Relaxed surfaces of Ca9Fe2N8 (C2/m)

Miller indices refer to the conventional cell with roughly a = 18.5 Å, b = 4.9 Å, c = 7.8 Å, beta = 111.3°. A slab's termination, or an adsorbate's site, needn't be the most stable one. Unless it was free, the lattice is the bulk crystal's, which may come from another functional.

A (11-1) slab (54 Ca, 12 Fe and 48 N atoms), relaxed in r2SCAN:
114
Lattice="9.5748 0 0 1.617 16.4747 0 0 0 26.5752" pbc="T T F"
Ca 2.036 3.632 7.797
Ca 7.632 11.869 7.797
Ca 4.994 5.812 8.023
Ca 10.59 14.049 8.023
Ca 9.027 8.067 8.154
Ca 5.048 16.304 8.155
N 5.457 1.327 8.282
N 6.803 7.098 8.345
N 1.479 9.564 8.282
N 2.824 15.336 8.345
Ca 7.51 2.727 8.439
Ca 3.531 10.965 8.439
N 9.572 4.303 8.789
N 2.642 5.708 8.822
N 5.594 12.54 8.789
N 8.238 13.945 8.822
Fe 4.585 2.504 9.047
Fe 10.181 10.742 9.046
Ca 0.621 0.756 9.257
Fe 0.942 5.693 9.287
Ca 6.217 8.993 9.256
Fe 6.538 13.93 9.287
N 2.903 2.096 9.389
N 8.499 10.333 9.389
N 5.524 3.931 9.513
N 1.545 12.168 9.513
Ca 7.644 5.685 9.963
Ca 2.505 8.074 9.97
Ca 3.666 13.922 9.963
Ca 8.101 16.311 9.97
N 9.769 7 10.132
N 5.79 15.237 10.132
N 8.209 1.506 10.271
N 4.23 9.743 10.271
Ca 3.603 4.833 10.876
Ca 9.199 13.07 10.876
Ca 9.711 3.228 10.951
Ca 5.732 11.465 10.951
Ca 6.536 2.883 11.648
Ca 2.557 11.121 11.648
Ca 3.269 1.229 11.743
Ca 8.865 9.466 11.743
N 8.152 4.526 12.096
N 4.173 12.763 12.095
N 2.795 7.173 12.302
N 8.39 15.41 12.302
Ca 8.818 0.334 12.417
Ca 10.08 6.11 12.383
Ca 4.839 8.571 12.417
Ca 6.101 14.347 12.383
N 1.154 2.051 12.854
N 3.801 3.515 12.875
N 6.75 10.288 12.854
N 9.397 11.752 12.875
Fe 5.989 0.198 13.224
Fe 2.01 8.435 13.223
Ca 6.846 5.938 13.288
Ca 2.867 14.175 13.288
Fe 2.106 3.441 13.352
Fe 7.702 11.678 13.351
N 4.295 0.124 13.7
N 6.941 1.587 13.721
N 9.891 8.361 13.7
N 2.962 9.825 13.721
Ca 8.852 3.305 14.158
Ca 3.611 5.766 14.192
Ca 4.874 11.542 14.158
Ca 9.207 14.003 14.192
N 1.322 4.703 14.273
N 6.918 12.94 14.273
N 5.539 7.35 14.48
N 1.56 15.587 14.48
Ca 4.826 2.409 14.833
Ca 10.422 10.646 14.832
Ca 1.56 0.755 14.928
Ca 7.156 8.992 14.928
Ca 7.959 0.41 15.625
Ca 3.981 8.648 15.625
Ca 10.088 7.043 15.699
Ca 6.109 15.28 15.699
N 9.461 2.132 16.305
N 5.483 10.369 16.304
N 3.922 4.876 16.444
N 9.518 13.113 16.444
Ca 1.612 3.802 16.605
Ca 6.047 6.191 16.613
Ca 7.208 12.039 16.605
Ca 2.068 14.428 16.613
N 8.167 7.945 17.062
N 4.188 16.182 17.063
N 5.192 1.543 17.186
N 1.214 9.78 17.186
Ca 7.475 2.883 17.319
Fe 3.174 6.182 17.288
Ca 3.496 11.12 17.319
Fe 8.77 14.42 17.289
Fe 3.511 1.134 17.529
Fe 9.107 9.371 17.529
N 1.474 6.168 17.753
N 4.119 7.573 17.786
N 7.07 14.405 17.753
N 9.715 15.81 17.787
Ca 0.585 0.911 18.137
Ca 6.181 9.148 18.137
N 6.888 4.777 18.23
N 2.91 13.015 18.23
N 2.638 2.311 18.293
N 8.234 10.548 18.293
Ca 4.664 3.809 18.421
Ca 10.26 12.046 18.421
Ca 8.698 6.064 18.552
Ca 4.719 14.301 18.552
Ca 6.059 0.007 18.778
Ca 2.08 8.244 18.778

A (20-1) slab (72 Ca, 16 Fe and 64 N atoms), relaxed in r2SCAN:
152
Lattice="9.9593 0 0 -4.8074 18.9627 0 0 0 28.823" pbc="T T F"
Ca -2.864 14.46 7.529
Ca 0.783 0.135 7.559
Ca 1.283 7.892 8.445
Ca 0.034 12.531 8.408
N 3.144 0.798 8.498
Ca 2.377 3.219 8.454
N 2.231 5.67 8.536
N 1.067 10.324 8.521
N -0.412 14.98 8.49
Ca -1.147 17.366 8.494
N 6.149 1.54 9.44
N 6.006 14.143 9.442
N 2.588 15.785 9.474
Ca 2.466 18.294 9.536
N 4.778 18.838 9.477
Fe 4.492 1.13 9.611
Ca 6.02 4.068 9.631
N 5.078 6.335 9.633
N 3.907 11.089 9.616
Ca 3.702 13.523 9.604
Fe 0.92 15.348 9.612
Ca 8.886 2.358 9.737
Ca 7.588 6.968 9.75
Ca 4.841 8.782 9.699
Fe 2.233 10.655 9.731
Ca 6.463 11.617 9.694
Ca 5.26 16.458 9.717
Fe 3.404 5.935 9.756
N 8.197 4.621 9.928
N 7.028 9.338 9.961
Ca 0.533 5.213 10.244
Ca -0.643 9.893 10.243
Ca 1.788 0.503 10.469
N 1.209 2.869 10.472
N 0.016 7.578 10.462
N -1.17 12.278 10.543
Ca -1.796 14.64 10.454
N -2.379 17.048 10.579
N 4.031 1.008 11.245
N 0.427 15.245 11.242
N 1.644 10.511 11.33
N 2.822 5.775 11.358
Ca 3.401 3.408 11.732
Ca 2.217 8.131 11.735
Ca 1.029 12.848 11.682
Ca -0.178 17.623 11.731
Ca 6.336 1.631 11.921
Ca 2.703 15.835 11.962
Ca 5.159 6.337 12.076
Fe -0.591 7.414 12.115
Ca 3.971 11.067 12.061
N 3.363 13.492 12.085
N 2.139 18.202 12.06
Fe 0.66 2.69 12.177
N 5.683 3.938 12.183
Ca 7.961 4.521 12.23
N 4.497 8.707 12.222
Fe -1.788 12.158 12.167
Fe -3.004 16.896 12.179
Ca 4.345 18.777 12.166
N 8.913 2.207 12.332
Ca 6.775 9.274 12.269
Ca 5.559 14.028 12.307
N 5.294 16.485 12.381
N 7.728 6.993 12.464
N 6.514 11.786 12.453
N 0.421 7.674 13.51
N -0.756 12.428 13.528
N -1.994 17.172 13.547
N 1.729 2.957 13.611
Ca 1.378 5.388 13.923
Ca 0.142 10.106 13.941
Ca 2.526 0.663 14.013
Ca -1.106 14.859 13.992
Ca 5.342 3.809 14.419
Ca 2.904 13.349 14.35
Ca 1.787 18.217 14.367
Ca 4.14 8.561 14.452
Ca -0.513 2.392 14.786
Ca -1.685 7.133 14.818
Ca -2.946 11.861 14.895
Ca -4.172 16.623 14.911
N 0.373 0.105 15.322
N -0.845 4.81 15.282
N -2.052 9.564 15.286
N -3.24 14.321 15.294
N 1.823 5.508 16.441
N 0.628 10.212 16.385
N -0.594 15 16.367
N 3.026 0.803 16.455
Ca 2.765 3.23 16.468
Fe 0.174 5.074 16.644
Ca 0.362 12.708 16.565
N 2.637 13.29 16.583
Ca -0.807 17.468 16.583
N 1.467 18.057 16.609
Fe 1.389 0.347 16.701
N 4.974 3.759 16.715
Ca 1.564 7.958 16.664
N 3.773 8.515 16.718
Fe -1.032 9.849 16.65
Fe -2.23 14.581 16.68
Ca 2.008 15.657 16.71
Ca 3.178 10.899 16.758
Ca 5.621 1.419 16.89
Ca 4.444 6.162 16.905
Ca 4.915 13.846 17.044
Ca 7.29 4.399 17.095
Ca 6.105 9.102 17.124
Ca 3.729 18.594 17.096
N 4.34 16.23 17.434
N 5.505 11.482 17.467
N 7.912 2.012 17.596
N 6.68 6.731 17.597
N -0.447 4.925 18.237
N 0.785 0.159 18.315
Ca -1.088 7.328 18.349
N -1.643 9.722 18.263
N -2.825 14.419 18.32
Ca 0.2 2.546 18.372
Ca -2.169 12.088 18.573
Ca -3.334 16.78 18.572
N 0.118 12.671 18.858
N -1.049 17.386 18.884
Ca -0.432 15.02 19.049
Fe 3.752 16.067 19.035
Ca 1.907 5.529 19.112
Ca 0.681 10.369 19.134
Fe 4.917 11.35 19.07
Ca 2.31 13.208 19.11
Ca 3.106 0.691 19.184
Fe 7.439 1.879 19.223
Ca 3.454 8.448 19.248
N 3.248 10.913 19.198
N 2.08 15.664 19.157
Ca 1.132 17.924 19.171
Ca 4.618 3.706 19.252
N 4.432 6.158 19.306
Fe 6.17 6.621 19.299
N 1.152 7.862 19.302
N 5.768 1.476 19.367
N 2.316 3.102 19.424
N 8.782 2.209 20.341
Ca 8.269 4.655 20.33
N 7.678 7.029 20.347
N 6.083 11.68 20.279
Ca 5.861 14.09 20.349
N 4.919 16.326 20.263
Ca 7.127 9.437 20.416
Ca 4.738 18.758 20.407
Ca -0.024 7.555 21.217
Ca 1.162 2.851 21.308

A (201) slab (54 Ca, 12 Fe and 48 N atoms), relaxed in r2SCAN with the first 38 atoms held:
114
Lattice="9.7813 0 0 2.446 14.0617 0 0 0 27.7354" pbc="T T F"
Ca 4.889 7.695 12.248
Ca 9.779 7.695 12.248
Ca 2.444 1.201 12.45
Ca 7.335 1.201 12.45
Ca 2.445 4.978 12.489
Ca 7.335 4.978 12.489
N 2.442 7.448 12.535
N 7.333 7.448 12.535
N 4.89 1.599 12.562
N 9.781 1.599 12.562
N 4.885 4.583 12.679
N 9.776 4.583 12.679
Ca 2.444 9.998 12.984
Ca 7.334 9.998 12.984
N 4.889 10.076 13.022
N 9.779 10.076 13.022
Fe 4.889 3.045 13.47
Fe 9.78 3.045 13.47
Ca 4.889 12.219 13.868
Ca 9.78 12.219 13.868
Fe 2.443 7.331 14.265
Fe 7.334 7.331 14.265
N 2.444 0.299 14.714
N 7.334 0.299 14.714
Ca 4.889 0.377 14.751
Ca 9.779 0.377 14.751
N 2.447 5.793 15.057
N 7.338 5.793 15.057
N 4.89 2.927 15.201
N 9.781 2.927 15.201
Ca 4.888 5.398 15.246
Ca 9.778 5.398 15.246
N 2.442 8.776 15.174
N 7.333 8.776 15.174
Ca 4.888 9.175 15.285
Ca 9.779 9.175 15.285
Ca 2.444 2.681 15.487
Ca 7.334 2.681 15.487
Ca 4.889 1.54 7.635
Ca 9.779 1.54 7.635
Ca 4.889 9.238 7.753
Ca 9.78 9.238 7.753
N 2.444 9.76 7.801
N 7.335 9.76 7.801
N 2.442 1.313 7.903
N 7.333 1.313 7.903
Ca 4.891 13.013 8.045
Ca 9.782 13.013 8.045
Ca 2.443 3.757 8.173
Ca 7.334 3.757 8.173
N 2.447 12.815 8.22
N 7.337 12.815 8.22
N 4.889 3.8 8.305
N 9.779 3.8 8.305
Fe 2.446 11.162 8.74
Fe 7.337 11.162 8.74
Ca 4.888 6.046 8.78
Ca 9.779 6.046 8.78
Fe 2.443 1.263 9.635
Fe 7.334 1.263 9.635
N 4.89 8.228 9.819
N 9.781 8.228 9.819
Ca 2.445 8.367 9.926
Ca 7.335 8.367 9.926
N 2.443 2.744 10.477
N 7.334 2.744 10.477
N 2.446 10.894 10.467
N 7.337 10.894 10.467
N 4.896 13.792 10.46
N 9.787 13.792 10.46
Ca 4.888 3.137 10.563
Ca 9.779 3.137 10.563
Ca 2.445 13.4 10.654
Ca 7.335 13.4 10.654
Ca 4.891 10.656 10.766
Ca 9.782 10.656 10.766
Ca 4.887 13.781 16.969
Ca 9.778 13.781 16.969
Ca 2.443 11.037 17.082
Ca 7.333 11.037 17.082
Ca 2.444 7.238 17.173
Ca 7.335 7.238 17.173
N 4.889 7.631 17.259
N 9.78 7.631 17.259
N 4.882 10.645 17.276
N 9.773 10.645 17.276
N 2.442 13.543 17.269
N 7.332 13.543 17.269
Ca 4.888 2.008 17.81
Ca 9.779 2.008 17.81
N 2.442 2.148 17.917
N 7.333 2.148 17.917
Fe 4.89 9.113 18.1
Fe 9.78 9.113 18.1
Ca 2.444 4.33 18.955
Ca 7.335 4.33 18.955
Fe 2.442 13.275 18.996
Fe 7.332 13.275 18.996
N 2.444 6.576 19.43
N 7.335 6.576 19.43
N 2.441 11.622 19.516
N 7.331 11.622 19.516
Ca 4.889 6.618 19.562
Ca 9.78 6.618 19.562
Ca 4.887 11.424 19.691
Ca 9.778 11.424 19.691
N 4.89 9.063 19.832
N 9.781 9.063 19.832
N 4.888 0.615 19.934
N 9.779 0.615 19.934
Ca 2.443 1.137 19.983
Ca 7.334 1.137 19.983
Ca 2.444 8.836 20.101
Ca 7.334 8.835 20.101

A (310) slab (36 Ca, 8 Fe and 32 N atoms), relaxed in r2SCAN with the first 32 atoms held:
76
Lattice="7.7314 0 0 3.3808 11.3162 0 0 0 29.7702" pbc="T T F"
Ca 4.568 4.306 12.055
N 3.145 0.162 12.374
N 2.212 3.66 12.605
Fe 3.619 7.274 12.74
Ca 6.567 7.305 12.715
N 9.652 7.146 12.848
Ca 7.732 3.17 13.023
N 9.193 10.51 13.198
Ca 4.546 10.351 13.331
Fe 7.494 10.381 13.306
N 5.521 2.679 13.441
N 4.587 6.177 13.672
Ca 3.164 2.033 13.991
N 6.763 9.185 14.32
Ca 2.297 5.259 14.455
Ca 9.269 8.612 14.811
Ca 6.195 0.897 14.959
Ca 5.436 4.25 15.315
N 0.969 0.325 15.45
Ca 4.568 7.476 15.779
N 3.146 3.332 16.098
N 2.212 6.83 16.329
Ca 6.568 10.474 16.44
Fe 3.62 10.444 16.464
N 9.652 10.316 16.572
Ca 7.732 6.339 16.747
N 5.812 2.363 16.923
Fe 4.113 2.235 17.031
Ca 1.165 2.205 17.055
N 5.521 5.849 17.166
N 4.588 9.347 17.396
Ca 3.165 5.203 17.715
Ca 2.028 5.77 7.682
Ca 8.478 9.144 8.001
N 4.3 5.249 8.316
Ca 4.063 1.105 8.389
Ca 7.697 0.307 8.633
N 6.557 8.164 8.921
N 1.853 3.981 9.145
Ca 6.448 4.238 9.083
N 2.102 0.366 9.154
Fe 3.557 4.006 9.176
N 9.244 7.311 9.362
N 8.976 10.829 9.436
Ca 4.533 7.189 9.584
Fe 7.544 7.059 9.701
N 4.564 2.849 9.992
Ca 6.226 10.031 10.39
N 6.851 5.848 10.75
Ca 2.129 2.024 10.76
Ca 9.336 5.408 11.134
Ca 9.636 9.108 11.141
Ca 5.403 1.064 11.489
N 4.372 8.47 11.719
N 3.361 1.039 18.051
Ca 10.062 8.445 18.281
Ca 5.829 0.402 18.629
Ca 6.128 4.101 18.636
N 8.614 3.661 19.02
Ca 5.604 7.485 19.01
Ca 4.888 10.795 19.38
N 3.169 6.659 19.778
Fe 7.921 2.45 20.069
Ca 3.2 2.321 20.186
N 9.869 9.997 20.334
N 6.221 2.198 20.408
Fe 4.176 5.503 20.594
N 5.879 5.528 20.626
N 5.629 9.143 20.616
Ca 9.017 5.271 20.687
N 1.176 1.345 20.849
Ca 7.767 9.204 21.136
Ca 3.669 8.404 21.381
N 3.433 4.26 21.455
Ca 6.987 0.365 21.769
Ca 5.705 3.739 22.088

A (001) slab (36 Ca, 8 Fe and 32 N atoms), relaxed in r2SCAN:
76
Lattice="9.5748 0 0 -2.4995 9.4565 0 0 0 29.415" pbc="T T F"
Ca 5.486 3.944 7.824
Ca 4.076 8.69 7.855
Ca -0.174 5.035 8.017
N 4.295 6.132 8.11
N 5.571 1.518 8.191
N 7.412 4.493 8.949
Ca 7.706 1.986 9.325
Ca 6.369 6.771 9.317
N 5.635 9.057 9.384
Fe 3.398 5.915 9.521
Fe 4.771 1.294 9.678
N 1.689 5.499 9.657
Ca 2.085 3.004 9.928
N 3.152 0.827 10.023
Ca 0.798 7.865 9.979
Ca 0.274 0.055 10.873
Ca -1.078 4.773 11.046
N 4.33 6.163 10.976
N 5.746 1.551 11.09
N -0.027 2.516 11.094
N -1.297 7.234 11.101
Ca 4.15 8.674 11.148
Ca 5.157 3.895 11.408
Ca 3.653 0.94 12.415
N 2.605 3.23 12.395
Ca 2.349 5.696 12.369
N 1.314 7.926 12.449
Fe 0.915 2.777 12.545
Fe -0.373 7.472 12.572
Ca 7.64 1.991 12.757
N 6.91 4.364 12.842
Ca 6.367 6.758 12.789
N 5.696 9.077 12.874
N 0.154 2.57 14.066
N -1.134 7.277 14.101
Ca 0.466 0.119 14.358
Ca -0.715 4.862 14.355
Ca 4.231 8.714 14.584
Ca 5.722 4.024 14.809
Ca 2.412 3.162 15.035
Ca 1.093 7.876 15.038
N 2.724 0.712 15.327
N 1.512 5.461 15.292
N 4.257 3.661 16.519
Ca 4.813 1.29 16.636
Ca 3.586 5.98 16.604
N 3.044 8.374 16.551
Fe 1.962 0.504 16.848
Fe 0.751 5.266 16.821
N -0.935 4.812 16.944
N 0.272 0.051 16.998
Ca 8.799 2.342 16.978
Ca 7.604 7.042 17.025
Ca 4.797 8.843 17.985
Ca 5.803 4.064 18.245
N 2.905 0.766 18.298
N 6.707 1.731 18.303
N 1.675 5.505 18.291
Ca 1.457 7.965 18.347
N 5.623 6.575 18.416
Ca 2.604 3.227 18.52
N -0.274 2.455 19.37
Ca -0.42 4.874 19.414
Ca 0.793 0.278 19.465
Fe 7.681 1.988 19.715
N -1.311 7.239 19.735
Fe 6.555 6.824 19.872
N 4.318 3.682 20.009
Ca 4.746 1.296 20.069
Ca 3.584 5.967 20.076
N 2.541 8.245 20.444
N 6.882 1.764 21.201
N 5.658 6.607 21.283
Ca 0.551 7.703 21.376
Ca 5.877 4.049 21.539
Ca 4.467 8.795 21.568

A (021) slab (90 Ca, 20 Fe and 80 N atoms), relaxed in r2SCAN:
190
Lattice="14.2728 0 0 2.7942 19.7196 0 0 0 27.4301" pbc="T T F"
Ca 6.624 0.087 7.801
Ca 8.021 9.947 7.801
N 5.732 9.77 8.229
N 7.129 19.63 8.229
Ca 8.179 3.226 8.322
Ca 9.576 13.086 8.322
Ca 6.909 6.476 8.395
Ca 8.306 16.336 8.395
Ca 1.946 0.188 8.567
Fe 4.389 1.572 8.586
N 5.993 2.303 8.554
Ca 3.343 10.048 8.567
Fe 5.786 11.432 8.586
N 7.39 12.163 8.553
N 2.885 2.336 9.02
N 8.736 5.311 8.98
N 4.282 12.195 9.02
N 10.133 15.171 8.98
Ca 10.324 7.122 9.097
Ca 11.721 16.982 9.097
Ca 4.549 4.184 9.43
N 11.733 9.245 9.403
Ca 5.946 14.044 9.43
N 13.13 19.105 9.403
Fe 8.96 0.236 9.736
Ca 11.726 1.448 9.69
Fe 10.357 10.096 9.736
Ca 13.123 11.307 9.69
N 5.07 6.398 9.752
N 6.467 16.258 9.752
Ca 0.859 3.733 9.9
N 8.888 9.179 9.862
Ca 2.256 13.593 9.9
N 10.285 19.039 9.862
N 9.141 1.941 10.117
N 10.538 11.8 10.117
N 12.623 3.722 10.183
N 14.02 13.582 10.183
Ca 5.651 8.585 10.317
Ca 7.048 18.444 10.317
Ca 2.784 7.002 10.452
Ca 4.181 16.862 10.452
Fe 12.831 5.385 10.585
N 14.404 6.078 10.61
Fe 14.228 15.245 10.585
N 15.801 15.938 10.61
Ca 10.073 4.254 10.676
Ca 11.47 14.114 10.676
N 3.395 9.254 10.759
N 4.792 19.114 10.759
Ca 6.566 1.79 10.898
Ca 7.963 11.65 10.898
N 11.437 6.295 11.006
N 12.834 16.155 11.006
Ca 12.94 8.281 11.303
Ca 14.338 18.141 11.303
Ca 3.187 1.594 11.404
Ca 4.584 11.454 11.404
Ca 0.27 0.635 11.596
Ca 1.667 10.495 11.596
N 4.701 3.472 11.707
N 6.098 13.332 11.707
N 12.254 0.735 11.839
N 13.651 10.595 11.839
Ca 5.623 5.713 12.041
Ca 7.02 15.573 12.041
N 1.525 3.226 12.122
Fe 3.078 4.277 12.143
N 2.922 13.086 12.121
Fe 4.475 14.137 12.143
Ca 8.853 8.345 12.16
Ca 10.25 18.205 12.16
Ca 9.875 1.332 12.472
Ca 12.675 3.001 12.517
Ca 11.272 11.192 12.472
Ca 14.072 12.861 12.517
N 3.171 6.066 12.628
N 4.568 15.926 12.628
N 6.426 8.13 12.653
N 7.823 17.99 12.653
Ca 15.02 5.813 12.949
Ca 16.417 15.673 12.949
N 10.304 3.572 13.016
N 11.701 13.432 13.016
N 6.693 0.745 13.098
N 8.09 10.605 13.098
Ca 3.95 8.424 13.208
Fe 6.552 9.785 13.174
Ca 5.347 18.284 13.208
Fe 7.949 19.645 13.174
Ca 11.28 5.799 13.443
Ca 12.677 15.659 13.443
N 3.722 0.714 13.677
Ca 8.254 4.265 13.715
N 5.119 10.574 13.677
Ca 9.651 14.124 13.715
N 12.786 7.815 13.753
N 14.183 17.675 13.753
Ca 5.228 2.73 13.987
Ca 6.625 12.59 13.987
Ca 12.558 0.105 14.222
Ca 13.955 9.965 14.222
N 9.815 7.784 14.332
Fe 11.353 8.604 14.256
N 11.212 17.644 14.332
Fe 12.75 18.464 14.256
N 6.204 4.957 14.414
N 7.601 14.817 14.414
Ca 1.488 2.716 14.481
Ca 2.885 12.576 14.481
N 10.082 0.399 14.777
N 13.337 2.463 14.802
N 11.479 10.259 14.777
N 14.734 12.323 14.802
Ca 3.833 5.528 14.913
Ca 5.23 15.388 14.913
Ca 6.633 7.197 14.958
Ca 8.03 17.057 14.959
Ca 7.655 0.184 15.27
Fe 13.43 4.252 15.287
N 14.983 5.303 15.309
Ca 9.053 10.044 15.27
Fe 14.827 14.112 15.287
N 16.38 15.163 15.309
Ca 10.885 2.816 15.389
Ca 12.283 12.676 15.389
N 4.254 7.794 15.591
N 5.651 17.653 15.591
N 11.807 5.057 15.723
N 13.204 14.917 15.723
Ca 1.966 7.894 15.834
Ca 3.363 17.754 15.834
Ca 13.321 6.935 16.026
Ca 14.718 16.795 16.026
Ca 3.568 0.248 16.127
Ca 4.965 10.108 16.127
N 5.071 2.234 16.424
N 6.468 12.094 16.424
Ca 9.942 6.739 16.532
Ca 11.339 16.599 16.532
N 14.51 9.135 16.671
N 15.908 18.994 16.671
N 2.104 2.451 16.82
Fe 3.677 3.144 16.845
Ca 6.435 4.275 16.754
N 3.501 12.311 16.82
Fe 5.074 13.004 16.845
Ca 7.832 14.135 16.754
Ca 13.724 1.527 16.978
Ca 15.121 11.387 16.978
Ca 12.254 9.804 17.113
Ca 13.651 19.664 17.113
N 3.885 4.807 17.247
N 5.282 14.667 17.247
N 7.367 6.589 17.313
N 8.764 16.448 17.313
Ca 1.376 4.796 17.53
Ca 2.773 14.656 17.53
N 9.017 9.21 17.568
N 10.414 19.07 17.568
N 11.438 2.131 17.678
Ca 4.782 7.082 17.74
Fe 7.548 8.293 17.694
N 12.835 11.991 17.678
Ca 6.179 16.941 17.74
Fe 8.945 18.153 17.694
Ca 11.959 4.345 18
N 6.172 9.144 18.027
Ca 13.356 14.205 18
N 7.569 19.004 18.027
Ca 6.184 1.407 18.333
Ca 7.582 11.267 18.333
N 7.772 3.218 18.45
N 13.623 6.194 18.41
N 9.169 13.078 18.45
N 15.02 16.053 18.411
Fe 12.119 6.957 18.844
Fe 13.516 16.817 18.844
N 10.515 6.226 18.877
Ca 14.562 8.341 18.863
N 11.912 16.086 18.877
Ca 15.959 18.201 18.863
Ca 9.599 2.053 19.035
Ca 10.996 11.913 19.035
Ca 8.329 5.303 19.108
Ca 9.726 15.163 19.108
N 12.173 8.619 19.201
N 13.57 18.479 19.201
Ca 9.884 8.442 19.629
Ca 11.281 18.302 19.63

A (100) slab (36 Ca, 8 Fe and 32 N atoms), relaxed in r2SCAN with the first 38 atoms held:
76
Lattice="7.7314 0 0 0.0009 9.7813 0 0 0 32.2554" pbc="T T F"
N 3.383 2.442 12.388
N 3.383 7.333 12.388
Fe 0.238 0.001 12.818
Ca 3.186 0.002 12.779
Fe 0.239 4.892 12.818
Ca 3.187 4.893 12.779
N 6.271 0 12.986
N 6.271 4.891 12.986
Ca 5.888 2.446 13.142
Ca 5.889 7.336 13.142
N 1.206 0 14.258
N 1.207 4.89 14.258
Ca 1.188 2.446 14.635
Ca 1.188 7.337 14.635
Ca 6.647 0.001 15.465
N 6.563 2.446 15.483
Ca 6.648 4.892 15.465
N 6.563 7.337 15.483
Ca 4.351 2.447 16.128
Ca 4.352 7.338 16.128
Ca 2.055 0.002 16.79
N 2.14 2.448 16.772
Ca 2.056 4.893 16.79
N 2.141 7.338 16.772
Ca 7.515 2.448 17.621
Ca 7.516 7.338 17.621
N 7.496 0.004 17.998
N 7.497 4.894 17.998
Ca 2.815 2.448 19.113
Ca 2.815 7.339 19.113
N 2.432 0.003 19.269
N 2.432 4.894 19.269
Fe 0.733 0.003 19.437
Fe 0.733 4.893 19.437
Ca 5.516 0.002 19.476
Ca 5.516 4.892 19.476
N 5.32 2.452 19.868
N 5.321 7.342 19.868
Ca 7.039 4.889 6.786
N 5.359 4.894 8.076
Ca 5.22 2.266 8.172
Ca 5.221 7.519 8.173
N 5.05 0.002 8.397
Ca 3.123 4.893 8.853
Ca 2.955 0.003 9.064
N 3.079 2.505 9.463
N 3.079 7.284 9.463
Ca 6.182 0.002 10.418
Ca 6.229 4.893 10.367
N 5.802 2.467 10.609
N 5.802 7.318 10.609
Fe 4.101 2.483 10.834
Fe 4.101 7.304 10.834
Ca 1.152 2.483 10.887
Ca 1.152 7.301 10.886
N 1 0.002 11.255
N 0.975 4.895 11.267
N 7.702 0.001 21
N 7.728 4.89 20.989
Fe 4.602 2.481 21.422
Ca 7.551 2.484 21.369
Fe 4.602 7.302 21.422
Ca 7.552 7.301 21.369
N 2.901 2.467 21.647
N 2.901 7.317 21.647
Ca 2.52 0.002 21.837
Ca 2.474 4.892 21.888
N 5.624 2.501 22.793
N 5.625 7.278 22.793
Ca 5.747 0 23.191
Ca 5.58 4.891 23.403
N 3.653 0.001 23.858
Ca 3.483 2.266 24.082
Ca 3.483 7.519 24.084
N 3.344 4.891 24.179
Ca 1.664 4.895 25.469
